Relaxed structures from a DFT study of Sn at the coincidence interface of Al(111) with Al2-terminated α-Al2O3(0001)

They can include metastable forms and reference structures, such as a clean host or a free molecule. Learned potentials proposed many of the starting structures, and made any amorphous part.

A slab (Al112O48Sn), relaxed in r2SCAN with the first 32 atoms held:
161
Lattice="8.4746 4.8928 0 -8.4746 4.8928 0 0 0 36.12" pbc="T T F"
O -1.29 0.753 14.397
O -5.527 3.199 14.397
O -2.948 3.176 14.397
O 2.947 3.199 14.397
O -0.02 3.4 14.397
O -7.185 5.623 14.397
O -1.29 5.645 14.397
O 1.29 5.623 14.397
O -4.257 5.846 14.397
O 4.218 5.846 14.397
O -2.948 8.069 14.397
O -0.02 8.293 14.397
Al 1.406 2.443 15.181
Al -2.832 4.889 15.181
Al 5.643 4.889 15.181
Al 1.406 7.336 15.181
Al 4.231 2.443 15.699
Al -0.007 4.889 15.699
Al 8.468 4.889 15.699
Al 4.231 7.336 15.699
Al 1.406 2.443 17.78
Al -2.832 4.889 17.78
Al 5.643 4.889 17.78
Al 1.406 7.336 17.78
Al -1.419 2.443 18.053
Al -5.656 4.889 18.053
Al 2.818 4.889 18.053
Al -1.419 7.336 18.053
Al 4.231 2.443 18.189
Al -0.007 4.889 18.189
Al 8.468 4.889 18.189
Al 4.231 7.336 18.189
Sn -0.775 2.08 4.676
Al 1.669 3.23 5.505
Al -3.924 3.532 5.983
Al 7.735 4.543 6.057
Al 4.148 2.42 6.638
Al -1.354 2.452 7.349
Al -5.764 4.915 7.255
Al 2.724 4.903 7.309
Al -1.371 7.289 7.261
O 4.238 3.941 7.897
O -4.201 4.011 7.895
O 7.113 4.185 7.921
O -2.962 6.571 7.903
O 2.922 1.701 8.019
O -1.387 4.117 8.03
O -0.011 6.459 8.013
O 2.859 6.554 7.953
O 5.598 6.551 8.003
O 1.314 9.006 7.986
O 0.014 1.573 8.13
O 1.349 4.065 8.074
Al -2.817 4.88 8.805
Al 5.634 4.913 8.773
Al 1.401 7.336 8.752
Al 1.389 2.452 8.879
Al -0.023 4.894 9.059
Al 4.229 7.298 9.069
Al 0.015 0.026 9.154
Al 4.225 2.442 9.313
O 1.428 0.948 10.148
O -2.869 3.394 10.119
O 5.641 3.382 10.088
O -4.127 5.642 10.109
O 4.338 5.613 10.077
O 6.935 5.611 10.141
O -1.56 5.651 10.1
O 1.389 5.85 10.118
O 0.108 8.121 10.114
O 2.725 8.078 10.078
O 0.123 3.214 10.178
O 2.734 3.181 10.162
Al -1.427 2.448 10.857
Al -5.655 4.863 10.885
Al 2.801 4.91 10.878
Al -1.4 7.335 10.874
Al 1.396 2.441 11.447
Al -2.826 4.884 11.405
Al 5.647 4.898 11.4
Al 1.405 7.332 11.37
O -2.715 1.694 12.259
O -0.126 1.695 12.28
O -1.433 3.938 12.267
O -6.939 4.127 12.259
O 1.538 4.143 12.279
O -4.364 4.154 12.261
O 4.126 4.154 12.263
O -5.659 6.383 12.28
O 2.815 6.384 12.252
O -2.715 6.584 12.259
O -0.128 6.597 12.255
O -1.432 8.82 12.263
Al 4.232 2.447 13.016
Al -0.008 4.892 13.003
Al 4.229 7.338 13.003
Al -0.007 9.773 13.006
Al -1.42 2.441 13.534
Al -5.656 4.892 13.542
Al 2.821 4.891 13.539
Al -1.422 7.334 13.535
Al 2.796 1.626 20.375
Al 0.007 1.657 20.374
Al -4.23 4.103 20.374
Al -1.442 4.072 20.375
Al 1.427 4.059 20.378
Al 4.245 4.103 20.374
Al 7.033 4.072 20.375
Al -2.81 6.505 20.378
Al 0.007 6.55 20.374
Al 2.796 6.518 20.375
Al 5.665 6.505 20.378
Al 1.427 8.952 20.378
Al -1.414 0.819 22.699
Al -5.651 3.266 22.699
Al -2.831 3.251 22.698
Al -0.015 3.262 22.697
Al 2.823 3.266 22.699
Al -7.069 5.697 22.698
Al -4.252 5.709 22.697
Al -1.414 5.712 22.699
Al 1.406 5.697 22.698
Al 4.223 5.709 22.697
Al -2.831 8.143 22.698
Al -0.015 8.155 22.697
Al -1.418 2.445 25.02
Al 1.407 2.444 25.034
Al 4.231 2.444 25.028
Al -5.655 4.892 25.02
Al -2.83 4.891 25.034
Al -0.006 4.891 25.028
Al 2.819 4.892 25.02
Al 5.644 4.891 25.034
Al 8.468 4.891 25.028
Al -1.418 7.338 25.02
Al 1.407 7.337 25.034
Al 4.231 7.337 25.028
Al -2.827 1.634 27.342
Al -0.009 1.63 27.342
Al -7.065 4.08 27.342
Al -4.247 4.077 27.342
Al -1.416 4.072 27.343
Al 1.41 4.08 27.342
Al 4.228 4.077 27.342
Al -5.653 6.519 27.343
Al -2.827 6.526 27.342
Al -0.009 6.523 27.342
Al 2.821 6.519 27.343
Al -1.416 8.965 27.343
Al 1.405 0.817 29.686
Al -2.832 3.264 29.686
Al -0.002 3.261 29.681
Al 2.82 3.257 29.688
Al 5.643 3.264 29.686
Al -4.239 5.708 29.681
Al -1.417 5.704 29.688
Al 1.405 5.71 29.686
Al 4.236 5.708 29.681
Al 7.057 5.704 29.688
Al -0.002 8.154 29.681
Al 2.82 8.15 29.688

A slab (Al112O48), relaxed in r2SCAN with the first 32 atoms held:
160
Lattice="8.4746 4.8928 0 -8.4746 4.8928 0 0 0 36.12" pbc="T T F"
O -1.29 0.753 14.397
O -5.527 3.199 14.397
O -2.948 3.176 14.397
O 2.947 3.199 14.397
O -0.02 3.4 14.397
O -7.185 5.623 14.397
O -1.29 5.645 14.397
O 1.29 5.623 14.397
O -4.257 5.846 14.397
O 4.218 5.846 14.397
O -2.948 8.069 14.397
O -0.02 8.293 14.397
Al 1.406 2.443 15.181
Al -2.832 4.889 15.181
Al 5.643 4.889 15.181
Al 1.406 7.336 15.181
Al 4.231 2.443 15.699
Al -0.007 4.889 15.699
Al 8.468 4.889 15.699
Al 4.231 7.336 15.699
Al 1.406 2.443 17.78
Al -2.832 4.889 17.78
Al 5.643 4.889 17.78
Al 1.406 7.336 17.78
Al -1.419 2.443 18.053
Al -5.656 4.889 18.053
Al 2.818 4.889 18.053
Al -1.419 7.336 18.053
Al 4.231 2.443 18.189
Al -0.007 4.889 18.189
Al 8.468 4.889 18.189
Al 4.231 7.336 18.189
Al -2.397 7.783 4.79
Al 4.429 4.741 5.199
Al -4.185 2.486 6.603
Al -4.198 7.306 6.71
Al -5.65 4.794 7.207
Al 2.816 4.893 7.31
Al -1.389 7.392 7.251
Al -1.465 2.44 7.406
O -0.016 1.592 7.943
O -0.004 6.49 7.948
O -5.546 6.576 7.885
O 2.936 6.614 7.926
O -4.205 3.914 8.037
O -7.094 4.105 7.994
O -1.396 4.106 7.991
O 1.381 4.097 7.968
O 7.088 4.107 8.041
O -2.963 6.566 7.978
O 4.219 3.913 8.076
O 5.496 6.545 8.053
Al 1.391 2.446 8.734
Al 1.385 7.353 8.747
Al -2.816 4.887 8.797
Al 5.658 4.854 8.834
Al -8.47 4.891 9.001
Al 0.002 4.906 8.981
Al 4.234 7.332 9.326
Al -4.242 7.334 9.351
O 1.411 0.962 10.06
O 0.124 3.209 10.092
O 2.715 3.17 10.144
O -4.14 5.636 10.123
O -1.551 5.641 10.084
O 4.331 5.63 10.145
O 6.927 5.639 10.113
O 1.415 5.848 10.061
O 0.134 8.1 10.112
O 2.725 8.069 10.148
O -2.84 3.386 10.168
O 5.628 3.38 10.175
Al -1.386 2.442 10.87
Al -5.689 4.892 10.877
Al 2.784 4.892 10.887
Al -1.381 7.33 10.859
Al 1.396 2.445 11.367
Al -2.821 4.885 11.417
Al 5.651 4.893 11.434
Al 1.401 7.338 11.373
O -0.122 6.592 12.248
O -2.71 1.687 12.279
O -0.121 1.704 12.25
O -1.416 3.936 12.267
O -6.944 4.145 12.254
O 1.529 4.142 12.252
O 4.113 4.148 12.28
O -4.359 4.152 12.274
O -5.671 6.381 12.256
O 2.801 6.38 12.263
O -2.709 6.574 12.27
O -1.419 8.827 12.271
Al -0.003 4.891 13.002
Al 8.471 4.891 13.002
Al -4.247 7.332 13.013
Al 4.226 7.337 13.013
Al -1.421 2.444 13.537
Al -5.655 4.889 13.534
Al 2.82 4.888 13.539
Al -1.421 7.336 13.532
Al 2.796 1.626 20.374
Al 0.007 1.657 20.374
Al -4.23 4.103 20.374
Al -1.442 4.072 20.375
Al 1.427 4.059 20.378
Al 4.245 4.103 20.374
Al 7.033 4.072 20.375
Al -2.81 6.505 20.378
Al 0.007 6.55 20.374
Al 2.796 6.518 20.374
Al 5.665 6.505 20.378
Al 1.427 8.952 20.378
Al -1.414 0.819 22.699
Al -5.651 3.266 22.699
Al -2.831 3.251 22.698
Al -0.015 3.262 22.697
Al 2.823 3.266 22.699
Al -7.069 5.697 22.697
Al -4.252 5.709 22.697
Al -1.414 5.712 22.699
Al 1.406 5.697 22.697
Al 4.223 5.709 22.697
Al -2.831 8.143 22.698
Al -0.015 8.155 22.697
Al -1.418 2.445 25.02
Al 1.407 2.444 25.034
Al 4.231 2.444 25.028
Al -5.656 4.892 25.02
Al -2.83 4.891 25.034
Al -0.007 4.891 25.028
Al 2.819 4.892 25.02
Al 5.644 4.891 25.034
Al 8.468 4.891 25.028
Al -1.418 7.338 25.02
Al 1.407 7.337 25.034
Al 4.231 7.337 25.028
Al -2.827 1.634 27.342
Al -0.009 1.63 27.342
Al -7.065 4.08 27.342
Al -4.247 4.077 27.342
Al -1.416 4.072 27.343
Al 1.41 4.08 27.342
Al 4.228 4.077 27.342
Al -5.653 6.519 27.343
Al -2.827 6.527 27.342
Al -0.009 6.523 27.342
Al 2.821 6.519 27.343
Al -1.416 8.965 27.343
Al 1.405 0.817 29.687
Al -2.832 3.264 29.686
Al -0.002 3.261 29.68
Al 2.82 3.258 29.687
Al 5.643 3.264 29.686
Al -4.239 5.708 29.682
Al -1.417 5.704 29.689
Al 1.405 5.71 29.687
Al 4.236 5.708 29.682
Al 7.057 5.704 29.689
Al -0.002 8.154 29.68
Al 2.82 8.15 29.687

A slab (Al112O48Sn), relaxed in r2SCAN with the first 32 atoms held:
161
Lattice="8.4746 4.8928 0 -8.4746 4.8928 0 0 0 36.12" pbc="T T F"
O -1.29 0.753 14.397
O -5.527 3.199 14.397
O -2.948 3.176 14.397
O 2.947 3.199 14.397
O -0.02 3.4 14.397
O -7.185 5.623 14.397
O -1.29 5.645 14.397
O 1.29 5.623 14.397
O -4.257 5.846 14.397
O 4.218 5.846 14.397
O -2.948 8.069 14.397
O -0.02 8.293 14.397
Al 1.406 2.443 15.181
Al -2.832 4.889 15.181
Al 5.643 4.889 15.181
Al 1.406 7.336 15.181
Al 4.231 2.443 15.699
Al -0.007 4.889 15.699
Al 8.468 4.889 15.699
Al 4.231 7.336 15.699
Al 1.406 2.443 17.78
Al -2.832 4.889 17.78
Al 5.643 4.889 17.78
Al 1.406 7.336 17.78
Al -1.419 2.443 18.053
Al -5.656 4.889 18.053
Al 2.818 4.889 18.053
Al -1.419 7.336 18.053
Al 4.231 2.443 18.189
Al -0.007 4.889 18.189
Al 8.468 4.889 18.189
Al 4.231 7.336 18.189
Sn -5.701 6.337 4.723
Al 0.826 3.305 5.756
Al 0.175 5.945 5.87
Al 2.483 7.363 5.937
Al 4.136 2.418 6.764
Al 2.688 4.858 7.221
Al -5.698 4.905 7.28
Al -1.387 7.371 7.3
Al -1.32 2.502 7.365
O 4.213 3.995 7.823
O 2.819 6.606 7.823
O -2.843 1.689 7.92
O -2.975 6.623 7.938
O 1.326 4.023 8.031
O -4.264 4.069 8.021
O 7.071 4.098 7.991
O 0.043 6.418 7.964
O 1.356 8.975 8.019
O 0.023 1.567 8.082
O 2.964 1.714 8.112
O -1.393 4.147 8.052
Al 5.637 4.938 8.706
Al -2.851 4.9 8.779
Al 1.403 7.354 8.841
Al 1.401 2.409 8.884
Al -4.196 2.486 9.014
Al -0.027 9.767 9.034
Al -0.034 4.863 9.122
Al -4.259 7.314 9.399
O 4.327 5.642 10.005
O 1.421 0.95 10.146
O -2.852 3.394 10.121
O 5.604 3.385 10.128
O 6.926 5.618 10.108
O -1.547 5.666 10.093
O 1.4 5.832 10.089
O 2.715 8.043 10.108
O 0.107 8.082 10.107
O 0.12 3.213 10.165
O 2.723 3.203 10.172
O -4.114 5.65 10.176
Al -1.429 2.433 10.854
Al -5.668 4.852 10.878
Al 2.824 4.925 10.871
Al -1.411 7.343 10.882
Al -2.828 4.878 11.405
Al 5.653 4.898 11.365
Al 1.403 7.331 11.403
Al 1.398 2.442 11.45
O -2.717 1.687 12.248
O 2.814 6.377 12.25
O -0.131 1.697 12.274
O -1.432 3.938 12.267
O -6.944 4.128 12.261
O -4.368 4.146 12.267
O 1.531 4.144 12.28
O 4.124 4.167 12.254
O -5.663 6.388 12.287
O -2.704 6.584 12.27
O -0.12 6.592 12.26
O -1.426 8.822 12.254
Al 4.235 2.452 13.015
Al -0.009 4.888 13.01
Al 4.231 7.335 13.001
Al -0.01 9.777 13.003
Al -1.421 2.441 13.532
Al -5.653 4.893 13.541
Al 2.818 4.888 13.537
Al -1.42 7.334 13.538
Al 2.796 1.626 20.375
Al 0.007 1.657 20.374
Al -4.23 4.103 20.374
Al -1.442 4.072 20.375
Al 1.427 4.059 20.378
Al 4.245 4.103 20.374
Al 7.033 4.072 20.375
Al -2.81 6.505 20.378
Al 0.007 6.55 20.374
Al 2.796 6.518 20.375
Al 5.665 6.505 20.378
Al 1.427 8.952 20.378
Al -1.414 0.819 22.699
Al -5.651 3.266 22.699
Al -2.831 3.251 22.698
Al -0.015 3.262 22.697
Al 2.823 3.266 22.699
Al -7.069 5.697 22.698
Al -4.252 5.709 22.697
Al -1.414 5.712 22.699
Al 1.406 5.697 22.698
Al 4.223 5.709 22.697
Al -2.831 8.143 22.698
Al -0.015 8.155 22.697
Al -1.418 2.445 25.02
Al 1.407 2.444 25.034
Al 4.231 2.444 25.028
Al -5.655 4.892 25.02
Al -2.83 4.891 25.034
Al -0.006 4.891 25.028
Al 2.819 4.892 25.02
Al 5.644 4.891 25.034
Al 8.468 4.891 25.028
Al -1.418 7.338 25.02
Al 1.407 7.337 25.034
Al 4.231 7.337 25.028
Al -2.827 1.634 27.342
Al -0.009 1.63 27.342
Al -7.065 4.08 27.342
Al -4.247 4.077 27.342
Al -1.416 4.072 27.343
Al 1.41 4.08 27.342
Al 4.228 4.077 27.342
Al -5.653 6.519 27.343
Al -2.827 6.526 27.342
Al -0.009 6.523 27.342
Al 2.821 6.519 27.343
Al -1.416 8.965 27.343
Al 1.405 0.817 29.686
Al -2.832 3.264 29.686
Al -0.002 3.261 29.681
Al 2.82 3.257 29.688
Al 5.643 3.264 29.686
Al -4.239 5.708 29.681
Al -1.417 5.704 29.688
Al 1.405 5.71 29.686
Al 4.236 5.708 29.681
Al 7.057 5.704 29.688
Al -0.002 8.154 29.681
Al 2.82 8.15 29.688

A slab (Al112O48), relaxed in r2SCAN with the first 32 atoms held:
160
Lattice="8.4746 4.8928 0 -8.4746 4.8928 0 0 0 36.12" pbc="T T F"
O -1.29 0.753 14.397
O -5.527 3.199 14.397
O -2.948 3.176 14.397
O 2.947 3.199 14.397
O -0.02 3.4 14.397
O -7.185 5.623 14.397
O -1.29 5.645 14.397
O 1.29 5.623 14.397
O -4.257 5.846 14.397
O 4.218 5.846 14.397
O -2.948 8.069 14.397
O -0.02 8.293 14.397
Al 1.406 2.443 15.181
Al -2.832 4.889 15.181
Al 5.643 4.889 15.181
Al 1.406 7.336 15.181
Al 4.231 2.443 15.699
Al -0.007 4.889 15.699
Al 8.468 4.889 15.699
Al 4.231 7.336 15.699
Al 1.406 2.443 17.78
Al -2.832 4.889 17.78
Al 5.643 4.889 17.78
Al 1.406 7.336 17.78
Al -1.419 2.443 18.053
Al -5.656 4.889 18.053
Al 2.818 4.889 18.053
Al -1.419 7.336 18.053
Al 4.231 2.443 18.189
Al -0.007 4.889 18.189
Al 8.468 4.889 18.189
Al 4.231 7.336 18.189
Al 0.199 6.458 5.556
Al 2.54 7.463 5.986
Al -0.254 4.098 6.299
Al 4.176 2.533 6.623
Al 2.744 4.898 7.163
Al -1.43 2.252 7.301
Al -5.642 4.759 7.33
Al -1.41 7.394 7.312
O 1.25 4.04 7.843
O -5.568 6.554 7.867
O 2.798 6.618 7.863
O 4.176 3.945 7.973
O 7.051 4.108 8.037
O -1.339 4.157 7.968
O -0.008 6.469 8.033
O 5.547 6.499 7.979
O -2.982 6.608 7.953
O -0.016 1.513 8.077
O -4.21 4.036 8.095
O 1.349 8.972 8.064
Al 1.382 2.4 8.76
Al -2.816 4.905 8.783
Al 5.612 4.885 8.794
Al 1.378 7.347 8.853
Al -4.21 2.461 9.073
Al -0.02 4.902 9.15
Al -0.032 9.755 9.068
Al -4.247 7.332 9.306
O 1.433 0.956 10.109
O 0.123 3.223 10.112
O 2.696 3.187 10.083
O -2.814 3.397 10.117
O 4.318 5.642 10.072
O 6.922 5.614 10.144
O -1.547 5.652 10.102
O 1.399 5.812 10.087
O 2.715 8.038 10.135
O 5.602 3.383 10.152
O -4.129 5.673 10.152
O 0.11 8.088 10.152
Al -1.409 2.434 10.852
Al -5.663 4.867 10.868
Al 2.814 4.897 10.87
Al -1.418 7.343 10.893
Al 1.404 2.434 11.387
Al -2.828 4.878 11.403
Al 5.647 4.902 11.403
Al 1.407 7.339 11.42
O -2.718 1.691 12.267
O -0.125 1.703 12.256
O -1.423 3.937 12.265
O -6.942 4.14 12.267
O -4.362 4.149 12.262
O 1.535 4.134 12.255
O 4.11 4.153 12.255
O -5.664 6.391 12.27
O 2.805 6.375 12.264
O -2.702 6.578 12.272
O -0.118 6.587 12.266
O -1.431 8.822 12.273
Al 4.232 2.443 13.009
Al -0.003 4.882 13.006
Al 8.465 4.891 13.002
Al 4.227 7.336 13.005
Al -1.423 2.444 13.529
Al -5.656 4.895 13.535
Al 2.818 4.887 13.536
Al -1.419 7.332 13.544
Al 2.796 1.626 20.374
Al 0.007 1.657 20.374
Al -4.23 4.103 20.374
Al -1.442 4.072 20.375
Al 1.427 4.059 20.378
Al 4.245 4.103 20.374
Al 7.033 4.072 20.375
Al -2.81 6.505 20.378
Al 0.007 6.55 20.374
Al 2.796 6.518 20.374
Al 5.665 6.505 20.378
Al 1.427 8.952 20.378
Al -1.414 0.819 22.699
Al -5.651 3.266 22.699
Al -2.832 3.251 22.698
Al -0.015 3.262 22.697
Al 2.823 3.266 22.699
Al -7.069 5.697 22.698
Al -4.252 5.709 22.697
Al -1.414 5.712 22.699
Al 1.406 5.697 22.698
Al 4.223 5.709 22.697
Al -2.832 8.143 22.698
Al -0.015 8.155 22.697
Al -1.418 2.445 25.02
Al 1.407 2.444 25.034
Al 4.231 2.444 25.028
Al -5.656 4.892 25.02
Al -2.83 4.891 25.034
Al -0.007 4.891 25.028
Al 2.819 4.892 25.02
Al 5.644 4.891 25.034
Al 8.468 4.891 25.028
Al -1.418 7.338 25.02
Al 1.407 7.337 25.034
Al 4.231 7.337 25.028
Al -2.827 1.634 27.342
Al -0.009 1.63 27.342
Al -7.065 4.08 27.342
Al -4.247 4.077 27.342
Al -1.416 4.072 27.343
Al 1.41 4.08 27.342
Al 4.228 4.077 27.342
Al -5.653 6.519 27.343
Al -2.827 6.526 27.342
Al -0.009 6.523 27.342
Al 2.821 6.519 27.343
Al -1.416 8.965 27.343
Al 1.405 0.817 29.686
Al -2.832 3.264 29.686
Al -0.002 3.261 29.681
Al 2.82 3.258 29.688
Al 5.643 3.264 29.686
Al -4.239 5.708 29.681
Al -1.417 5.704 29.688
Al 1.405 5.71 29.686
Al 4.236 5.708 29.681
Al 7.057 5.704 29.688
Al -0.002 8.154 29.681
Al 2.82 8.15 29.688

A slab (Al111O48Sn), relaxed in r2SCAN with the first 32 atoms held:
160
Lattice="8.4746 4.8928 0 -8.4746 4.8928 0 0 0 36.12" pbc="T T F"
O -1.29 0.753 14.397
O -5.527 3.199 14.397
O -2.948 3.176 14.397
O 2.947 3.199 14.397
O -0.02 3.4 14.397
O -7.185 5.623 14.397
O -1.29 5.645 14.397
O 1.29 5.623 14.397
O -4.257 5.846 14.397
O 4.218 5.846 14.397
O -2.948 8.069 14.397
O -0.02 8.293 14.397
Al 1.406 2.443 15.181
Al -2.832 4.889 15.181
Al 5.643 4.889 15.181
Al 1.406 7.336 15.181
Al 4.231 2.443 15.699
Al -0.007 4.889 15.699
Al 8.468 4.889 15.699
Al 4.231 7.336 15.699
Al 1.406 2.443 17.78
Al -2.832 4.889 17.78
Al 5.643 4.889 17.78
Al 1.406 7.336 17.78
Al -1.419 2.443 18.053
Al -5.656 4.889 18.053
Al 2.818 4.889 18.053
Al -1.419 7.336 18.053
Al 4.231 2.443 18.189
Al -0.007 4.889 18.189
Al 8.468 4.889 18.189
Al 4.231 7.336 18.189
Sn -1.361 3.524 4.67
Al 5.279 4.315 5.266
Al -3.694 4.644 5.514
Al -0.159 4.854 6.725
Al -4.266 7.208 6.651
Al 2.946 4.891 7.225
Al -1.542 7.488 7.208
Al -1.483 2.398 7.252
Al -5.636 4.793 7.299
O 1.278 4.156 7.848
O -0.064 6.446 7.766
O 2.888 1.693 7.884
O 1.36 8.97 7.938
O -0.025 1.602 7.981
O 2.845 6.516 7.968
O 5.58 6.519 8.024
O -2.973 6.565 8.022
O 4.257 3.913 8.067
O -4.195 4.026 8.05
O 7.089 4.122 8.06
O -1.289 4.171 8.087
Al 1.378 2.446 8.722
Al 1.385 7.32 8.7
Al 5.669 4.911 8.845
Al -2.835 4.891 8.865
Al 0.008 0.011 8.998
Al 4.216 7.308 9.034
Al 4.248 2.468 9.342
Al -0.04 4.859 9.37
O 1.42 0.954 10.056
O 0.125 3.201 10.144
O 2.684 3.197 10.088
O -2.82 3.419 10.138
O 4.345 5.634 10.116
O 6.947 5.62 10.147
O -1.531 5.666 10.143
O 1.363 5.812 10.092
O 0.125 8.055 10.057
O 2.71 8.053 10.094
O 5.63 3.382 10.188
O -4.132 5.67 10.157
Al -1.436 2.419 10.88
Al -5.677 4.863 10.857
Al 2.822 4.905 10.884
Al -1.388 7.369 10.901
Al 1.404 2.428 11.39
Al 5.648 4.897 11.424
Al 1.41 7.348 11.356
Al -2.837 4.881 11.454
O -6.948 4.143 12.237
O 2.802 6.378 12.246
O -2.71 1.694 12.272
O -0.12 1.701 12.259
O -1.419 3.941 12.275
O -4.37 4.146 12.269
O 1.531 4.138 12.254
O 4.109 4.148 12.267
O -5.669 6.387 12.257
O -2.707 6.576 12.288
O -0.114 6.601 12.254
O -1.415 8.823 12.27
Al 4.228 2.441 13.023
Al 0.002 4.894 13.021
Al 8.472 4.891 13.009
Al 4.221 7.332 13.009
Al -1.417 2.445 13.547
Al -5.657 4.891 13.537
Al 2.817 4.886 13.543
Al -1.419 7.334 13.551
Al 2.793 1.622 20.371
Al 0.006 1.653 20.373
Al -4.233 4.101 20.376
Al -1.441 4.071 20.375
Al 1.425 4.058 20.376
Al 4.241 4.1 20.371
Al 7.031 4.069 20.373
Al -2.812 6.5 20.379
Al 0.004 6.546 20.373
Al 2.795 6.517 20.375
Al 5.662 6.502 20.38
Al 1.424 8.95 20.375
Al -2.833 3.248 22.69
Al -5.653 3.265 22.702
Al -0.014 3.255 22.7
Al 2.821 3.259 22.694
Al -7.065 5.694 22.698
Al -4.254 5.71 22.698
Al -1.418 5.712 22.702
Al 1.4 5.691 22.694
Al 4.224 5.703 22.701
Al 7.062 5.705 22.7
Al -2.833 8.146 22.697
Al -0.018 8.154 22.693
Al -1.423 2.44 25.004
Al 1.409 2.437 25.029
Al 4.229 2.446 25.024
Al -5.647 4.88 25.031
Al -2.834 4.888 25.02
Al -0.018 4.88 25.036
Al 2.812 4.886 25.017
Al 5.641 4.901 25.043
Al -1.422 7.339 25.012
Al 1.403 7.331 25.03
Al 4.228 7.332 25.013
Al -0.006 9.777 25.024
Al -0.015 1.622 27.322
Al 1.398 4.061 27.338
Al 4.218 4.076 27.338
Al 7.056 4.073 27.337
Al -5.652 6.513 27.339
Al -2.837 6.519 27.323
Al -0.027 6.516 27.34
Al 2.817 6.513 27.328
Al 1.405 8.956 27.337
Al -2.837 1.652 27.355
Al -4.229 4.058 27.356
Al -1.448 4.054 27.359
Al -0.016 3.256 29.645
Al 1.378 0.817 29.672
Al 2.813 3.248 29.676
Al -4.245 5.688 29.653
Al -1.434 5.681 29.66
Al 1.415 5.709 29.672
Al 4.238 5.703 29.653
Al 7.037 5.695 29.652
Al -2.842 8.126 29.672
Al -0.013 8.142 29.675
Al 2.817 8.147 29.651

A slab (Al112O48), relaxed in r2SCAN with the first 32 atoms held:
160
Lattice="8.4746 4.8928 0 -8.4746 4.8928 0 0 0 36.12" pbc="T T F"
O -1.29 0.753 14.397
O -5.527 3.199 14.397
O -2.948 3.176 14.397
O 2.947 3.199 14.397
O -0.02 3.4 14.397
O -7.185 5.623 14.397
O -1.29 5.645 14.397
O 1.29 5.623 14.397
O -4.257 5.846 14.397
O 4.218 5.846 14.397
O -2.948 8.069 14.397
O -0.02 8.293 14.397
Al 1.406 2.443 15.181
Al -2.832 4.889 15.181
Al 5.643 4.889 15.181
Al 1.406 7.336 15.181
Al 4.231 2.443 15.699
Al -0.007 4.889 15.699
Al 8.468 4.889 15.699
Al 4.231 7.336 15.699
Al 1.406 2.443 17.78
Al -2.832 4.889 17.78
Al 5.643 4.889 17.78
Al 1.406 7.336 17.78
Al -1.419 2.443 18.053
Al -5.656 4.889 18.053
Al 2.818 4.889 18.053
Al -1.419 7.336 18.053
Al 4.231 2.443 18.189
Al -0.007 4.889 18.189
Al 8.468 4.889 18.189
Al 4.231 7.336 18.189
Al -1.638 3.8 5.034
Al -3.068 5.916 5.503
Al 3.748 2.772 6.402
Al -0.078 4.906 6.733
Al -1.481 2.419 7.282
Al -5.536 4.932 7.329
Al 2.817 4.913 7.306
Al -1.589 7.361 7.289
O -0.031 6.457 7.83
O 2.865 1.794 7.899
O -7.051 4.142 7.902
O -0.027 1.616 7.972
O 4.251 3.945 8.01
O 7.078 4.1 7.954
O 1.227 4.192 8.004
O 2.83 6.546 7.965
O 5.573 6.527 8.001
O -4.212 4.025 8.054
O -1.302 4.167 8.066
O -2.923 6.53 8.153
Al 1.401 7.386 8.698
Al 1.352 2.457 8.782
Al 5.666 4.902 8.783
Al 0 0.01 8.942
Al -2.837 4.868 8.865
Al 4.216 7.316 9.022
Al -4.222 7.341 9.259
Al -0.022 4.875 9.376
O 0.119 8.079 10.027
O 1.413 0.962 10.059
O 2.693 3.201 10.102
O -2.823 3.407 10.133
O 4.341 5.637 10.097
O 6.948 5.614 10.105
O 1.372 5.829 10.132
O 2.699 8.061 10.095
O 0.113 3.198 10.165
O 5.629 3.393 10.159
O -1.51 5.641 10.183
O -4.149 5.661 10.172
Al -5.683 4.869 10.849
Al -1.44 2.407 10.868
Al 2.829 4.904 10.878
Al -1.395 7.371 10.876
Al 1.407 2.432 11.404
Al -2.84 4.885 11.446
Al 5.644 4.891 11.384
Al 1.415 7.341 11.353
O -6.95 4.141 12.237
O -2.707 1.685 12.259
O -0.123 1.695 12.262
O -1.427 3.936 12.286
O -4.368 4.142 12.275
O 1.529 4.136 12.268
O 4.111 4.151 12.264
O -5.676 6.386 12.269
O 2.81 6.379 12.254
O -2.71 6.582 12.287
O -0.113 6.613 12.259
O -1.417 8.825 12.256
Al 4.227 2.444 13.008
Al -0.004 4.897 13.01
Al 4.228 7.33 12.999
Al -0.005 9.78 12.997
Al -1.416 2.445 13.534
Al -5.656 4.889 13.527
Al 2.817 4.888 13.533
Al -1.421 7.336 13.534
Al 2.796 1.626 20.374
Al 0.007 1.657 20.373
Al -4.23 4.103 20.374
Al -1.442 4.072 20.374
Al 1.427 4.059 20.378
Al 4.244 4.103 20.374
Al 7.033 4.072 20.374
Al -2.81 6.505 20.378
Al 0.007 6.55 20.373
Al 2.796 6.518 20.374
Al 5.665 6.505 20.378
Al 1.427 8.952 20.378
Al -1.414 0.819 22.699
Al -5.651 3.266 22.699
Al -2.831 3.251 22.697
Al -0.015 3.262 22.697
Al 2.823 3.266 22.699
Al -7.069 5.697 22.698
Al -4.252 5.709 22.697
Al -1.414 5.712 22.699
Al 1.406 5.697 22.697
Al 4.223 5.709 22.697
Al -2.832 8.143 22.697
Al -0.015 8.155 22.697
Al -1.418 2.445 25.019
Al 1.407 2.445 25.034
Al 4.231 2.444 25.028
Al -5.656 4.892 25.02
Al -2.83 4.891 25.034
Al -0.006 4.891 25.028
Al 2.819 4.892 25.019
Al 5.644 4.891 25.033
Al 8.468 4.891 25.028
Al -1.418 7.338 25.02
Al 1.407 7.337 25.034
Al 4.231 7.337 25.028
Al -2.827 1.634 27.342
Al -0.009 1.63 27.342
Al -7.065 4.08 27.342
Al -4.246 4.077 27.342
Al -1.416 4.072 27.342
Al 1.41 4.08 27.342
Al 4.228 4.077 27.341
Al -5.653 6.519 27.343
Al -2.827 6.526 27.342
Al -0.009 6.523 27.341
Al 2.821 6.519 27.342
Al -1.416 8.965 27.342
Al 1.405 0.817 29.686
Al -2.831 3.264 29.686
Al -0.001 3.262 29.681
Al 2.82 3.258 29.688
Al 5.642 3.263 29.686
Al -4.239 5.707 29.681
Al -1.417 5.704 29.688
Al 1.406 5.711 29.686
Al 4.236 5.708 29.681
Al 7.057 5.704 29.688
Al -0.002 8.154 29.681
Al 2.82 8.151 29.688
